Relaxed point defects in NaCB (P-6m2)

Each is one defect in a periodic cell, named by the atoms that it adds and removes. Nearby atoms may have rearranged, and its site needn't be the most stable one. Unless it was free, the lattice is the bulk crystal's, which may come from another functional.

One interstitial H atom (B54C54HNa54, charge +1), loosely relaxed in HSE06:
163
Lattice="8.4193 0 0 4.2096 7.2913 0 0 0 24.9679" pbc="T T T"
C 8.41 1.614 0.026
C 4.199 4.042 0.005
H 8.474 1.633 1.128
Na 4.213 2.425 2.108
Na 5.62 4.864 2.112
Na 8.418 4.87 2.115
Na 11.221 4.866 2.109
Na 7.022 7.287 2.115
Na 9.813 7.286 2.117
Na 1.501 2.488 2.178
Na 6.942 2.472 2.163
Na 4.207 7.2 2.169
C 1.41 0.814 4.15
C 7.021 0.813 4.15
C 4.216 0.814 4.166
B 2.813 1.618 4.169
B 5.614 1.62 4.168
B 8.422 1.621 4.15
C 2.814 3.246 4.172
C 5.616 3.246 4.166
C 8.426 3.247 4.15
B 4.212 4.051 4.173
B 7.019 4.053 4.167
B 9.827 4.056 4.17
C 4.216 5.674 4.167
C 7.023 5.675 4.166
C 9.827 5.676 4.167
B 5.619 6.479 4.168
B 8.422 6.482 4.167
B 11.226 6.479 4.169
Na 0.005 0.003 6.272
Na 2.811 0.002 6.277
Na 5.617 0.002 6.277
Na 1.407 2.432 6.272
Na 4.214 2.433 6.278
Na 7.022 2.432 6.272
Na 2.812 4.863 6.278
Na 5.617 4.863 6.278
Na 8.424 4.863 6.277
C 1.405 0.813 8.32
C 4.212 0.813 8.323
C 7.018 0.812 8.32
B 2.807 1.619 8.326
B 5.613 1.62 8.327
B 8.419 1.619 8.325
C 2.808 3.243 8.323
C 5.615 3.244 8.323
C 8.422 3.243 8.32
B 4.209 4.049 8.328
B 7.016 4.049 8.326
B 9.823 4.05 8.327
C 4.212 5.674 8.322
C 7.018 5.673 8.322
C 9.824 5.674 8.322
B 5.613 6.48 8.326
B 8.419 6.48 8.328
B 11.226 6.479 8.327
Na 0.002 0.001 10.416
Na 2.808 0.001 10.416
Na 5.615 0.001 10.416
Na 1.405 2.431 10.416
Na 4.211 2.431 10.416
Na 7.018 2.431 10.416
Na 2.808 4.862 10.416
Na 5.614 4.862 10.416
Na 8.421 4.862 10.416
C 1.403 0.812 12.485
C 4.21 0.812 12.485
C 7.016 0.812 12.485
B 2.805 1.618 12.485
B 5.611 1.618 12.485
B 8.417 1.618 12.485
C 2.806 3.242 12.485
C 5.613 3.243 12.485
C 8.42 3.242 12.485
B 4.207 4.048 12.485
B 7.015 4.048 12.485
B 9.821 4.049 12.485
C 4.21 5.673 12.485
C 7.016 5.672 12.485
C 9.822 5.673 12.485
B 5.611 6.479 12.485
B 8.417 6.479 12.485
B 11.224 6.479 12.485
Na 0.001 0.001 14.557
Na 2.807 0.001 14.557
Na 5.614 0 14.557
Na 1.404 2.43 14.557
Na 4.21 2.43 14.557
Na 7.017 2.43 14.557
Na 2.807 4.861 14.557
Na 5.614 4.862 14.557
Na 8.421 4.861 14.557
C 1.403 0.812 16.649
C 4.21 0.812 16.647
C 7.016 0.812 16.649
B 2.805 1.618 16.644
B 5.611 1.619 16.643
B 8.417 1.618 16.645
C 2.806 3.242 16.648
C 5.613 3.243 16.648
C 8.42 3.242 16.649
B 4.208 4.049 16.643
B 7.015 4.048 16.644
B 9.821 4.049 16.644
C 4.21 5.673 16.648
C 7.016 5.673 16.647
C 9.823 5.673 16.647
B 5.611 6.479 16.644
B 8.417 6.479 16.642
B 11.224 6.479 16.643
Na 0.002 0.002 18.699
Na 2.808 0.001 18.694
Na 5.616 0.002 18.695
Na 1.405 2.431 18.699
Na 4.212 2.432 18.696
Na 7.019 2.431 18.698
Na 2.809 4.862 18.696
Na 5.615 4.862 18.696
Na 8.421 4.861 18.694
C 1.405 0.813 20.818
C 4.212 0.813 20.802
C 7.017 0.813 20.817
B 2.806 1.62 20.802
B 5.611 1.62 20.803
B 8.418 1.619 20.813
C 2.808 3.243 20.809
C 5.614 3.244 20.809
C 8.421 3.245 20.817
B 4.208 4.049 20.802
B 7.015 4.05 20.802
B 9.822 4.05 20.802
C 4.211 5.674 20.81
C 7.017 5.674 20.801
C 9.824 5.674 20.802
B 5.612 6.48 20.803
B 8.418 6.48 20.794
B 11.225 6.479 20.803
Na 1.413 2.438 22.847
Na 4.205 2.428 22.848
Na 7.003 2.436 22.843
Na 5.615 4.862 22.843
Na 8.416 4.877 22.83
Na 11.219 4.859 22.848
Na 4.206 7.279 22.842
Na 7.028 7.281 22.828
Na 9.808 7.283 22.83
B 1.457 0.772 24.933
B 6.955 0.78 24.941
B 8.409 3.305 24.935
B 4.204 0.799 24.962
C 2.8 1.612 24.955
C 5.599 1.605 24.953
B 2.797 3.24 24.96
B 5.61 3.241 24.955
C 9.807 4.048 24.957
C 7.008 4.054 24.954
B 4.203 5.669 24.957
B 7.015 5.676 24.963
B 9.813 5.675 24.957
C 5.608 6.474 24.952
C 8.41 6.473 24.959
C 11.207 6.481 24.955

One interstitial H atom (B54C54HNa54, atomic moments summing to 0.5 μB), loosely relaxed in HSE06:
163
Lattice="8.4193 0 0 4.2096 7.2913 0 0 0 24.9679" pbc="T T T"
C 2.802 1.616 -0.002
Na 11.223 4.872 2.049
Na 9.832 7.282 2.049
Na 12.618 7.284 2.05
Na 2.803 0.017 2.085
Na 1.416 2.418 2.086
Na 4.192 2.42 2.088
Na 7.012 2.428 2.066
Na 5.608 4.857 2.065
Na 8.421 4.86 2.064
C 1.37 0.79 4.095
C 4.246 0.788 4.095
C 7.019 0.806 4.139
B 5.615 1.609 4.134
B 8.417 1.604 4.13
C 2.806 3.284 4.093
B 4.202 4.055 4.134
B 9.828 4.056 4.132
C 4.206 5.677 4.141
C 9.827 5.673 4.143
B 5.597 6.484 4.13
B 8.432 6.48 4.132
B 11.221 6.477 4.141
C 5.609 3.239 4.152
C 8.42 3.242 4.153
B 7.009 4.044 4.155
C 7.018 5.673 4.152
B 2.803 1.617 4.271
H 2.831 1.635 5.519
Na 0.008 0.003 6.232
Na 5.611 0.003 6.234
Na 7.019 2.422 6.237
Na 2.809 4.855 6.233
Na 5.607 4.867 6.236
Na 8.433 4.867 6.238
Na 4.305 2.484 6.296
Na 9.745 2.473 6.289
Na 7.015 7.204 6.29
C 1.407 0.813 8.334
C 4.216 0.812 8.336
C 7.02 0.813 8.327
B 2.81 1.62 8.326
B 5.615 1.618 8.335
B 8.421 1.616 8.333
C 2.81 3.246 8.336
C 5.619 3.245 8.337
C 8.422 3.244 8.333
B 4.21 4.051 8.335
B 7.019 4.051 8.331
B 9.825 4.052 8.333
C 4.213 5.674 8.327
C 7.019 5.674 8.332
C 9.828 5.675 8.327
B 5.611 6.481 8.333
B 8.424 6.48 8.332
B 11.228 6.482 8.325
Na 0.002 0.001 10.412
Na 2.81 0.002 10.411
Na 5.617 0.001 10.412
Na 1.407 2.431 10.411
Na 4.212 2.431 10.413
Na 7.02 2.431 10.412
Na 2.81 4.864 10.412
Na 5.616 4.863 10.412
Na 8.422 4.863 10.412
C 1.405 0.812 12.492
C 4.211 0.813 12.492
C 7.018 0.813 12.491
B 2.806 1.619 12.492
B 5.612 1.618 12.491
B 8.419 1.619 12.491
C 2.808 3.243 12.492
C 5.614 3.243 12.492
C 8.421 3.243 12.491
B 4.209 4.049 12.491
B 7.016 4.049 12.491
B 9.822 4.049 12.491
C 4.211 5.674 12.491
C 7.018 5.673 12.491
C 9.824 5.673 12.491
B 5.612 6.479 12.491
B 8.419 6.48 12.491
B 11.225 6.48 12.491
Na 0.002 0.001 14.572
Na 2.808 0.001 14.573
Na 5.614 0.001 14.572
Na 1.405 2.431 14.572
Na 4.211 2.431 14.573
Na 7.018 2.431 14.572
Na 2.807 4.862 14.572
Na 5.614 4.862 14.572
Na 8.422 4.862 14.572
C 1.404 0.812 16.652
C 4.21 0.812 16.653
C 7.017 0.812 16.652
B 2.805 1.618 16.653
B 5.611 1.618 16.652
B 8.418 1.618 16.652
C 2.807 3.243 16.652
C 5.614 3.242 16.652
C 8.42 3.243 16.652
B 4.208 4.049 16.652
B 7.015 4.049 16.652
B 9.821 4.049 16.652
C 4.21 5.673 16.652
C 7.017 5.673 16.652
C 9.823 5.673 16.652
B 5.611 6.479 16.652
B 8.418 6.479 16.652
B 11.224 6.479 16.652
Na 0.002 0.001 18.732
Na 2.809 0.001 18.732
Na 5.615 0.001 18.732
Na 1.406 2.431 18.732
Na 4.212 2.431 18.732
Na 7.018 2.431 18.732
Na 2.809 4.862 18.732
Na 5.615 4.862 18.732
Na 8.422 4.862 18.732
C 1.406 0.813 20.81
C 4.212 0.813 20.811
C 7.019 0.813 20.81
B 2.807 1.619 20.812
B 5.613 1.619 20.812
B 8.42 1.619 20.812
C 2.81 3.244 20.811
C 5.616 3.243 20.811
C 8.422 3.244 20.811
B 4.21 4.05 20.812
B 7.016 4.05 20.812
B 9.823 4.049 20.812
C 4.212 5.674 20.81
C 7.019 5.674 20.811
C 9.825 5.674 20.81
B 5.613 6.48 20.812
B 8.42 6.48 20.812
B 11.226 6.48 20.811
Na 0 0 22.883
Na 5.612 0 22.884
Na 1.403 2.43 22.886
Na 4.209 2.43 22.886
Na 7.016 2.431 22.886
Na 2.806 4.859 22.884
Na 5.614 4.86 22.886
Na 8.418 4.86 22.886
Na 7.016 7.29 22.886
B 1.402 0.809 24.963
B 4.208 0.809 24.963
B 7.015 0.811 24.956
C 5.608 1.615 24.959
C 8.416 1.615 24.958
B 2.805 3.241 24.963
B 5.611 3.239 24.964
B 8.418 3.239 24.963
C 4.205 4.045 24.959
C 7.012 4.046 24.965
C 9.818 4.045 24.959
B 4.208 5.67 24.956
B 7.014 5.672 24.964
B 9.821 5.67 24.957
C 5.608 6.476 24.959
C 8.415 6.476 24.959
C 11.221 6.477 24.952

One interstitial H atom (B54C54HNa54, charge -1), relaxed in HSE06:
163
Lattice="8.4193 0 0 4.2096 7.2913 0 0 0 24.9679" pbc="T T T"
B 5.611 3.239 -0.001
B 8.419 3.239 0
B 7.015 5.672 0
Na 2.807 0.025 2.141
Na 1.428 2.415 2.139
Na 4.184 2.414 2.131
Na 7.02 2.431 2.106
Na 5.617 4.863 2.108
Na 8.419 4.86 2.111
Na 11.228 4.867 2.084
Na 9.83 7.289 2.085
Na 12.622 7.287 2.079
C 1.37 0.791 4.098
C 4.25 0.795 4.097
C 7.024 0.808 4.129
B 5.611 1.606 4.125
B 8.421 1.599 4.128
C 2.813 3.284 4.097
B 4.2 4.052 4.126
B 9.837 4.055 4.131
C 4.214 5.68 4.13
C 9.835 5.68 4.134
B 5.599 6.491 4.129
B 8.432 6.489 4.13
B 11.23 6.48 4.139
C 5.619 3.243 4.15
C 8.428 3.243 4.158
B 7.02 4.049 4.166
C 7.023 5.674 4.161
B 2.807 1.62 4.356
H 2.799 1.62 5.63
Na 0.013 0.007 6.194
Na 5.605 0.01 6.192
Na 7.021 2.42 6.195
Na 4.307 2.484 6.246
Na 9.722 2.487 6.249
Na 2.812 4.847 6.193
Na 5.609 4.869 6.194
Na 8.43 4.867 6.193
Na 7.018 7.177 6.247
C 1.403 0.811 8.342
C 4.213 0.81 8.342
C 7.016 0.812 8.326
B 2.806 1.619 8.313
B 5.61 1.615 8.332
B 8.418 1.613 8.333
C 2.807 3.246 8.341
C 5.616 3.243 8.334
C 8.42 3.242 8.334
B 4.207 4.049 8.332
B 7.016 4.049 8.32
B 9.823 4.05 8.332
C 4.211 5.673 8.326
C 7.017 5.671 8.333
C 9.826 5.674 8.325
B 5.609 6.481 8.333
B 8.421 6.479 8.331
B 11.226 6.479 8.314
Na 0 0 10.385
Na 2.808 0.003 10.383
Na 5.617 0 10.384
Na 1.408 2.43 10.384
Na 4.209 2.43 10.384
Na 7.018 2.432 10.384
Na 2.809 4.863 10.384
Na 5.616 4.861 10.383
Na 8.42 4.861 10.383
C 1.404 0.813 12.496
C 4.21 0.812 12.496
C 7.017 0.812 12.493
B 2.805 1.618 12.493
B 5.611 1.618 12.491
B 8.418 1.618 12.491
C 2.807 3.243 12.496
C 5.613 3.243 12.493
C 8.42 3.243 12.493
B 4.208 4.049 12.491
B 7.015 4.049 12.49
B 9.821 4.048 12.49
C 4.21 5.673 12.493
C 7.017 5.673 12.493
C 9.823 5.673 12.492
B 5.612 6.48 12.491
B 8.418 6.48 12.49
B 11.224 6.479 12.49
Na 0.001 0.001 14.563
Na 2.808 0.001 14.563
Na 5.614 0.001 14.563
Na 1.405 2.431 14.564
Na 4.211 2.431 14.563
Na 7.017 2.431 14.563
Na 2.808 4.862 14.563
Na 5.614 4.861 14.563
Na 8.42 4.862 14.562
C 1.404 0.813 16.651
C 4.21 0.813 16.651
C 7.017 0.813 16.651
B 2.805 1.619 16.651
B 5.612 1.619 16.651
B 8.418 1.619 16.651
C 2.807 3.243 16.651
C 5.614 3.243 16.651
C 8.42 3.243 16.651
B 4.209 4.049 16.651
B 7.015 4.049 16.651
B 9.821 4.049 16.651
C 4.21 5.673 16.651
C 7.017 5.674 16.651
C 9.823 5.673 16.651
B 5.612 6.479 16.651
B 8.418 6.479 16.651
B 11.224 6.479 16.651
Na 0.003 0.001 18.738
Na 2.809 0.001 18.738
Na 5.616 0.001 18.738
Na 1.406 2.432 18.738
Na 4.213 2.432 18.738
Na 7.019 2.432 18.739
Na 2.809 4.862 18.738
Na 5.616 4.862 18.739
Na 8.422 4.862 18.739
C 1.407 0.813 20.806
C 4.213 0.813 20.806
C 7.02 0.813 20.807
B 2.807 1.619 20.809
B 5.614 1.619 20.809
B 8.42 1.619 20.809
C 2.81 3.244 20.806
C 5.616 3.244 20.808
C 8.422 3.244 20.807
B 4.211 4.049 20.809
B 7.017 4.05 20.81
B 9.823 4.049 20.809
C 4.213 5.674 20.807
C 7.02 5.674 20.807
C 9.826 5.674 20.807
B 5.614 6.48 20.809
B 8.42 6.48 20.809
B 11.226 6.48 20.809
Na 1.402 2.43 22.909
Na 4.209 2.429 22.909
Na 7.016 2.431 22.91
Na 2.806 4.859 22.908
Na 5.613 4.859 22.91
Na 8.417 4.859 22.912
Na 4.21 7.29 22.907
Na 7.016 7.289 22.909
Na 9.821 7.29 22.908
B 1.403 0.81 24.959
B 4.207 0.81 24.962
B 7.015 0.811 24.958
C 2.802 1.615 24.95
C 5.608 1.615 24.955
C 8.416 1.615 24.954
B 2.805 3.239 24.961
C 4.206 4.045 24.955
C 7.012 4.046 24.965
C 9.818 4.045 24.956
B 4.21 5.67 24.959
B 9.821 5.67 24.96
C 5.609 6.476 24.955
C 8.415 6.476 24.956
C 11.222 6.476 24.951
